Relaxed structures from a DFT study of Ti on Si's site at the 30° Shockley partial in Si (Fd-3m)

They can include metastable forms and reference structures, such as a clean host or a free molecule. Learned potentials proposed many of the starting structures, and made any amorphous part.

The defect in the perfect supercell (Si575Ti, charge -1, net moment 1 μB), relaxed in r2SCAN:
576
Lattice="20.0042 -18.8602 0 20.0042 18.8602 0 0 0 15.3993" pbc="T T T"
Si 20.004 -16.504 0
Si 22.226 -15.717 0.001
Si 15.558 -13.36 0
Si 22.227 -13.36 0.001
Si 17.781 -12.574 0
Si 24.449 -12.573 0.001
Si 11.114 -10.216 0
Si 17.782 -10.216 0
Si 24.451 -10.215 0
Si 13.336 -9.43 0
Si 20.004 -9.431 0
Si 26.673 -9.426 -0.001
Si 13.336 -7.073 0
Si 20.001 -7.074 0
Si 26.638 -7.065 0.021
Si 8.892 -6.286 0
Si 15.558 -6.287 0
Si 22.222 -6.287 0
Si 28.849 -6.286 0.011
Si 8.891 -3.928 0
Si 15.559 -3.93 0
Si 22.226 -3.93 0.001
Si 28.89 -3.926 0.001
Si 4.445 -3.143 0
Si 11.113 -3.143 0
Si 17.781 -3.146 0
Si 24.448 -3.144 0
Si 31.101 -3.101 0.01
Si 4.445 -0.786 0
Si 11.114 -0.786 0
Si 17.782 -0.789 0
Si 24.449 -0.786 0
Si 31.099 -0.757 0.02
Si 37.786 -0.789 -0.001
Si -0.001 -0.002 0
Si 6.668 0 0
Si 13.336 0 0
Si 20.004 -0.001 0
Si 26.671 0.001 0
Si 6.669 2.358 0
Si 13.337 2.358 0
Si 20.004 2.356 0
Si 26.671 2.358 0
Si 33.339 2.356 0
Si 8.892 3.144 0.001
Si 15.562 3.139 0
Si 22.227 3.143 0
Si 28.892 3.148 0
Si 35.562 3.144 0
Si 8.893 5.501 0
Si 15.561 5.495 0.001
Si 22.227 5.501 -0.001
Si 28.893 5.504 -0.001
Si 11.116 6.293 0.001
Si 17.783 6.285 0
Si 24.45 6.288 0
Si 31.117 6.287 0
Si 17.784 8.643 0
Si 24.45 8.645 0
Si 11.122 8.651 -0.001
Si 13.361 9.398 0.025
Si 20.006 9.43 0
Si 26.672 9.432 0
Si 20.01 11.788 0
Si 26.674 11.789 0
Si 15.595 12.561 0.021
Si 22.231 12.573 0
Si 22.227 14.931 -0.001
Si 17.776 15.712 0
Si 13.411 11.733 0.094
Si 18.891 -15.719 1.925
Si 18.892 -13.361 1.925
Si 25.563 -13.358 1.925
Si 14.447 -12.573 1.925
Si 21.114 -12.575 1.926
Si 14.447 -10.216 1.925
Si 21.115 -10.218 1.926
Si 27.786 -10.213 1.923
Si 10.003 -9.429 1.924
Si 16.67 -9.431 1.925
Si 23.336 -9.431 1.926
Si 10.003 -7.072 1.924
Si 16.668 -7.073 1.925
Si 23.318 -7.073 1.934
Si 30.004 -7.07 1.914
Si 12.225 -6.286 1.924
Si 18.89 -6.289 1.925
Si 25.532 -6.286 1.939
Si 32.23 -6.289 1.929
Si 5.557 -3.928 1.924
Si 12.225 -3.929 1.925
Si 18.892 -3.932 1.925
Si 25.556 -3.928 1.928
Si 32.225 -3.929 1.913
Si 7.779 -3.143 1.925
Si 14.447 -3.144 1.925
Si 21.114 -3.145 1.925
Si 27.78 -3.142 1.924
Si 34.449 -3.148 1.92
Si 1.112 -0.786 1.925
Si 7.78 -0.786 1.925
Si 14.448 -0.787 1.925
Si 21.115 -0.787 1.925
Si 27.78 -0.783 1.928
Si 34.449 -0.79 1.923
Si 3.334 0.001 1.925
Si 10.002 0 1.925
Si 16.671 -0.003 1.925
Si 23.338 0 1.925
Si 29.995 0.025 1.938
Si 36.672 -0.003 1.923
Si 3.335 2.358 1.925
Si 10.003 2.357 1.925
Si 16.672 2.353 1.925
Si 23.338 2.357 1.924
Si 29.998 2.375 1.933
Si 36.673 2.355 1.924
Si 5.557 3.145 1.925
Si 12.226 3.143 1.926
Si 18.893 3.142 1.925
Si 25.56 3.144 1.925
Si 32.227 3.145 1.925
Si 12.227 5.499 1.925
Si 18.894 5.499 1.925
Si 25.561 5.502 1.924
Si 32.229 5.501 1.925
Si 7.781 6.289 1.924
Si 14.459 6.261 1.939
Si 21.116 6.287 1.924
Si 27.783 6.29 1.925
Si 14.461 8.608 1.938
Si 21.117 8.644 1.924
Si 27.784 8.647 1.924
Si 10.005 9.433 1.921
Si 16.675 9.427 1.927
Si 23.34 9.431 1.925
Si 16.706 11.787 1.936
Si 23.342 11.788 1.925
Si 18.919 12.571 1.938
Si 25.563 12.575 1.924
Si 18.895 14.929 1.924
Si 21.116 15.717 1.925
Si 20.004 -16.504 3.85
Si 22.226 -15.717 3.85
Si 15.557 -13.361 3.85
Si 22.227 -13.36 3.85
Si 24.45 -12.573 3.85
Si 11.113 -10.215 3.85
Si 24.451 -10.215 3.85
Si 13.336 -9.43 3.85
Si 26.674 -9.428 3.849
Si 13.334 -7.073 3.849
Si 26.669 -7.07 3.849
Si 8.894 -6.286 3.849
Si 15.556 -6.287 3.849
Si 28.896 -6.288 3.844
Si 8.892 -3.928 3.85
Si 15.558 -3.93 3.849
Si 28.894 -3.929 3.847
Si 35.56 -3.932 3.847
Si 11.114 -3.143 3.85
Si 17.781 -3.147 3.849
Si 31.119 -3.145 3.843
Si 11.114 -0.786 3.85
Si 17.782 -0.791 3.848
Si 31.113 -0.785 3.849
Si 37.784 -0.788 3.849
Si -0.002 -0.002 3.85
Si 20.004 -0.002 3.849
Si 33.338 -0.003 3.848
Si 6.67 2.359 3.85
Si 20.005 2.356 3.849
Si 33.338 2.355 3.849
Si 8.892 3.145 3.85
Si 22.227 3.143 3.849
Si 35.561 3.141 3.85
Si 8.893 5.503 3.849
Si 22.228 5.5 3.848
Si 11.116 6.289 3.849
Si 24.45 6.288 3.849
Si 31.117 6.288 3.85
Si 11.115 8.647 3.848
Si 24.451 8.645 3.849
Si 13.34 9.43 3.845
Si 26.673 9.434 3.848
Si 26.677 11.79 3.848
Si 15.56 12.57 3.845
Si 17.78 15.714 3.848
Si 17.78 -12.575 3.85
Si 17.78 -10.218 3.85
Si 20.002 -9.432 3.85
Si 19.994 -7.074 3.854
Si 22.213 -6.287 3.857
Si 22.223 -3.93 3.852
Si 4.446 -3.142 3.85
Si 24.446 -3.142 3.852
Si 4.447 -0.785 3.85
Si 24.447 -0.785 3.851
Si 6.669 0.001 3.85
Si 13.337 -0.001 3.85
Si 26.669 0.002 3.852
Si 13.338 2.356 3.85
Si 26.67 2.36 3.851
Si 15.564 3.13 3.856
Si 28.889 3.156 3.856
Si 15.567 5.483 3.859
Si 28.891 5.51 3.853
Si 17.785 6.284 3.852
Si 17.785 8.642 3.85
Si 20.008 9.429 3.852
Si 13.329 11.792 3.852
Si 20.022 11.787 3.858
Si 22.24 12.574 3.855
Si 22.229 14.931 3.85
Si 18.891 -15.718 5.775
Si 18.892 -13.361 5.775
Si 25.563 -13.358 5.775
Si 14.446 -12.575 5.775
Si 21.115 -12.574 5.775
Si 14.446 -10.217 5.775
Si 21.116 -10.217 5.775
Si 27.786 -10.213 5.775
Si 10.002 -9.428 5.775
Si 16.668 -9.431 5.775
Si 23.338 -9.43 5.775
Si 10.003 -7.072 5.775
Si 16.662 -7.074 5.775
Si 23.335 -7.072 5.775
Si 30.004 -7.069 5.774
Si 12.225 -6.287 5.775
Si 18.882 -6.289 5.775
Si 25.559 -6.287 5.775
Si 32.23 -6.288 5.772
Si 5.559 -3.927 5.775
Si 12.225 -3.93 5.775
Si 18.89 -3.931 5.775
Si 25.561 -3.929 5.775
Si 32.225 -3.929 5.774
Si 7.781 -3.142 5.775
Si 14.447 -3.145 5.775
Si 21.112 -3.144 5.775
Si 27.785 -3.145 5.775
Si 34.45 -3.147 5.774
Si 1.111 -0.787 5.774
Si 7.781 -0.784 5.775
Si 14.448 -0.788 5.775
Si 21.113 -0.786 5.775
Si 27.782 -0.787 5.774
Si 34.449 -0.789 5.774
Si 3.334 0 5.775
Si 10.003 0.001 5.775
Si 16.674 -0.011 5.775
Si 23.335 0.001 5.775
Si 30.005 0.001 5.774
Si 36.672 -0.003 5.774
Si 16.676 2.342 5.775
Si 3.335 2.358 5.775
Si 10.004 2.359 5.775
Si 23.336 2.359 5.774
Si 30.003 2.36 5.774
Si 36.673 2.355 5.774
Si 5.557 3.145 5.775
Si 12.227 3.144 5.775
Si 18.895 3.14 5.775
Si 25.558 3.146 5.774
Si 32.227 3.143 5.774
Si 12.226 5.502 5.775
Si 18.897 5.497 5.774
Si 25.56 5.504 5.774
Si 32.227 5.5 5.774
Si 7.781 6.289 5.775
Si 14.451 6.285 5.774
Si 21.119 6.285 5.774
Si 27.78 6.297 5.774
Si 14.447 8.646 5.775
Si 21.121 8.642 5.774
Si 27.782 8.652 5.774
Si 10.005 9.432 5.775
Si 16.671 9.43 5.774
Si 23.343 9.43 5.774
Si 16.669 11.788 5.774
Si 23.354 11.788 5.774
Si 18.895 12.572 5.774
Si 25.572 12.576 5.775
Si 18.892 14.93 5.774
Si 21.115 15.716 5.774
Si 20.004 -16.504 7.7
Si 22.226 -15.717 7.7
Si 15.557 -13.361 7.699
Si 22.227 -13.359 7.7
Si 17.78 -12.575 7.699
Si 24.45 -12.573 7.7
Si 11.113 -10.215 7.7
Si 17.78 -10.218 7.7
Si 24.451 -10.215 7.7
Si 13.336 -9.43 7.7
Si 20.003 -9.432 7.699
Si 26.674 -9.428 7.701
Si 13.334 -7.073 7.7
Si 19.995 -7.074 7.696
Si 26.669 -7.07 7.7
Si 8.894 -6.286 7.701
Si 15.555 -6.287 7.701
Si 22.214 -6.287 7.694
Si 28.896 -6.288 7.706
Si 8.892 -3.928 7.7
Si 15.558 -3.93 7.7
Si 22.224 -3.929 7.698
Si 28.895 -3.929 7.702
Si 35.56 -3.932 7.701
Si 4.447 -3.142 7.699
Si 11.114 -3.143 7.7
Si 17.781 -3.147 7.701
Si 24.446 -3.142 7.698
Si 31.119 -3.144 7.705
Si 4.447 -0.785 7.699
Si 11.114 -0.786 7.7
Si 17.783 -0.792 7.701
Si 24.447 -0.785 7.698
Si 31.113 -0.785 7.699
Si 37.784 -0.788 7.7
Si -0.002 -0.001 7.699
Si 6.669 0.001 7.7
Si 13.337 -0.001 7.7
Si 20.004 -0.002 7.7
Si 26.669 0.002 7.697
Si 33.338 -0.002 7.7
Si 6.67 2.359 7.7
Si 13.338 2.356 7.699
Si 20.005 2.355 7.7
Si 26.67 2.36 7.698
Si 33.338 2.356 7.699
Si 8.892 3.146 7.7
Si 15.564 3.131 7.694
Si 22.227 3.143 7.7
Si 35.561 3.141 7.7
Si 28.889 3.155 7.693
Si 8.893 5.503 7.7
Si 15.566 5.484 7.69
Si 22.228 5.5 7.7
Si 28.891 5.51 7.696
Si 11.116 6.289 7.7
Si 17.785 6.284 7.697
Si 24.45 6.288 7.7
Si 31.117 6.288 7.699
Si 11.116 8.648 7.702
Si 17.785 8.642 7.697
Si 24.452 8.645 7.7
Si 13.34 9.43 7.704
Si 20.009 9.429 7.697
Si 26.673 9.434 7.701
Si 13.329 11.793 7.693
Si 20.022 11.787 7.689
Si 26.677 11.79 7.701
Si 15.56 12.57 7.703
Si 22.24 12.574 7.693
Si 22.229 14.931 7.699
Si 17.78 15.714 7.7
Si 18.891 -15.718 9.624
Si 18.892 -13.361 9.624
Si 25.563 -13.358 9.625
Si 14.447 -12.573 9.624
Si 21.114 -12.575 9.624
Si 14.447 -10.216 9.624
Si 21.115 -10.218 9.624
Si 27.787 -10.212 9.627
Si 10.003 -9.429 9.625
Si 16.67 -9.431 9.625
Si 23.337 -9.431 9.625
Si 10.003 -7.072 9.626
Si 16.668 -7.073 9.625
Si 23.319 -7.073 9.616
Si 30.006 -7.069 9.635
Si 12.225 -6.286 9.626
Si 18.89 -6.289 9.625
Si 25.534 -6.286 9.612
Si 32.233 -6.289 9.616
Si 5.557 -3.928 9.625
Si 12.225 -3.929 9.625
Si 18.893 -3.932 9.625
Si 25.556 -3.928 9.621
Si 32.225 -3.929 9.634
Si 7.779 -3.143 9.625
Si 14.447 -3.144 9.625
Si 21.114 -3.145 9.624
Si 27.78 -3.142 9.626
Si 34.448 -3.148 9.628
Si 1.112 -0.786 9.624
Si 7.78 -0.786 9.624
Si 14.448 -0.786 9.625
Si 21.116 -0.787 9.624
Si 27.78 -0.783 9.621
Si 34.449 -0.79 9.626
Si 3.334 0.001 9.624
Si 10.002 0 9.624
Si 16.671 -0.003 9.625
Si 23.338 0 9.624
Si 29.995 0.025 9.61
Si 36.672 -0.003 9.625
Si 3.335 2.358 9.624
Si 10.003 2.357 9.624
Si 16.672 2.353 9.624
Si 23.338 2.357 9.624
Si 29.999 2.375 9.616
Si 36.673 2.355 9.624
Si 5.558 3.145 9.625
Si 12.226 3.143 9.624
Si 18.894 3.142 9.624
Si 25.56 3.145 9.624
Si 32.227 3.145 9.624
Si 12.227 5.5 9.625
Si 18.894 5.499 9.624
Si 25.561 5.502 9.624
Si 32.229 5.502 9.624
Si 7.781 6.29 9.626
Si 14.459 6.263 9.611
Si 21.116 6.287 9.624
Si 27.783 6.29 9.624
Si 14.461 8.61 9.613
Si 21.117 8.644 9.624
Si 27.784 8.647 9.625
Si 10.006 9.434 9.629
Si 16.675 9.427 9.621
Si 23.34 9.431 9.624
Si 16.707 11.787 9.611
Si 23.342 11.789 9.624
Si 18.919 12.571 9.61
Si 25.563 12.575 9.624
Si 18.895 14.929 9.624
Si 21.116 15.717 9.624
Si 20.004 -16.503 11.549
Si 22.226 -15.717 11.549
Si 15.558 -13.36 11.549
Si 22.227 -13.359 11.549
Si 17.781 -12.574 11.549
Si 24.449 -12.573 11.549
Si 11.114 -10.216 11.549
Si 17.782 -10.217 11.549
Si 24.452 -10.214 11.55
Si 13.336 -9.43 11.55
Si 20.004 -9.431 11.55
Si 13.336 -7.073 11.55
Si 20.001 -7.074 11.55
Si 26.641 -7.065 11.529
Si 8.892 -6.286 11.55
Si 15.557 -6.287 11.55
Si 22.222 -6.287 11.549
Si 28.852 -6.285 11.539
Si 8.891 -3.928 11.55
Si 15.559 -3.93 11.55
Si 22.226 -3.93 11.549
Si 28.891 -3.925 11.549
Si 4.445 -3.143 11.549
Si 11.113 -3.143 11.55
Si 17.781 -3.146 11.55
Si 24.448 -3.144 11.549
Si 31.103 -3.101 11.539
Si 4.445 -0.786 11.549
Si 11.114 -0.785 11.55
Si 17.782 -0.789 11.549
Si 24.449 -0.786 11.549
Si 31.099 -0.757 11.528
Si 37.786 -0.788 11.549
Si -0.001 -0.001 11.549
Si 6.668 0 11.549
Si 13.336 0 11.55
Si 20.005 -0.001 11.549
Si 26.671 0.001 11.549
Si 6.669 2.358 11.549
Si 13.337 2.358 11.55
Si 20.005 2.356 11.549
Si 26.671 2.359 11.549
Si 33.339 2.356 11.549
Si 8.892 3.144 11.549
Si 15.562 3.139 11.549
Si 22.227 3.143 11.549
Si 28.892 3.148 11.549
Si 35.562 3.144 11.549
Si 15.561 5.495 11.549
Si 22.227 5.501 11.549
Si 28.893 5.504 11.549
Si 11.116 6.293 11.549
Si 17.783 6.285 11.549
Si 24.45 6.288 11.549
Si 31.117 6.287 11.549
Si 17.784 8.643 11.549
Si 24.45 8.645 11.549
Si 13.361 9.4 11.527
Si 20.006 9.43 11.548
Si 26.672 9.432 11.549
Si 13.41 11.736 11.453
Si 20.01 11.788 11.548
Si 26.674 11.789 11.549
Si 15.595 12.561 11.525
Si 22.231 12.573 11.549
Si 22.227 14.931 11.549
Si 17.776 15.712 11.548
Si 26.674 -9.426 11.551
Si 35.559 -3.939 11.55
Si 33.336 -0.002 11.55
Si 8.893 5.502 11.55
Si 11.121 8.652 11.551
Si 18.897 -15.711 13.474
Si 18.896 -13.356 13.474
Si 25.554 -13.369 13.475
Si 14.447 -12.574 13.474
Si 21.118 -12.571 13.475
Si 14.447 -10.217 13.474
Si 21.118 -10.215 13.475
Si 27.78 -10.235 13.475
Si 10.002 -9.429 13.474
Si 16.67 -9.431 13.475
Si 23.34 -9.428 13.475
Si 10.002 -7.072 13.474
Si 16.668 -7.074 13.474
Si 23.335 -7.071 13.474
Si 29.868 -7.108 13.476
Si 12.225 -6.287 13.474
Si 18.89 -6.288 13.475
Si 25.556 -6.286 13.474
Ti 32.222 -6.282 13.474
Si 5.557 -3.928 13.474
Si 12.225 -3.929 13.474
Si 18.892 -3.931 13.474
Si 25.559 -3.928 13.474
Si 32.216 -3.789 13.474
Si 7.779 -3.142 13.474
Si 14.447 -3.144 13.474
Si 21.115 -3.144 13.474
Si 27.781 -3.142 13.474
Si 34.459 -3.127 13.473
Si 1.109 -0.789 13.474
Si 7.78 -0.785 13.474
Si 14.448 -0.787 13.474
Si 21.116 -0.787 13.474
Si 27.782 -0.785 13.474
Si 34.467 -0.776 13.474
Si 3.331 -0.003 13.474
Si 10.003 0.002 13.475
Si 16.671 -0.003 13.474
Si 23.338 0 13.474
Si 30.003 0.006 13.473
Si 36.683 0.013 13.474
Si 3.331 2.353 13.474
Si 10.004 2.359 13.475
Si 16.672 2.353 13.474
Si 23.338 2.357 13.474
Si 30.003 2.361 13.474
Si 36.68 2.366 13.474
Si 5.552 3.137 13.475
Si 12.226 3.147 13.475
Si 18.894 3.142 13.474
Si 25.56 3.144 13.474
Si 32.227 3.143 13.474
Si 12.227 5.504 13.474
Si 18.893 5.5 13.474
Si 25.56 5.502 13.474
Si 32.228 5.5 13.474
Si 7.769 6.274 13.475
Si 14.453 6.285 13.474
Si 21.116 6.287 13.474
Si 27.782 6.29 13.474
Si 14.453 8.639 13.475
Si 21.117 8.645 13.474
Si 27.783 8.647 13.474
Si 9.99 9.417 13.475
Si 16.673 9.428 13.474
Si 23.339 9.431 13.474
Si 16.676 11.784 13.473
Si 23.342 11.788 13.474
Si 18.895 12.569 13.473
Si 25.563 12.575 13.474
Si 18.889 14.927 13.474
Si 21.111 15.714 13.474
Si 35.558 -3.939 15.397
Si 33.336 -0.002 15.397
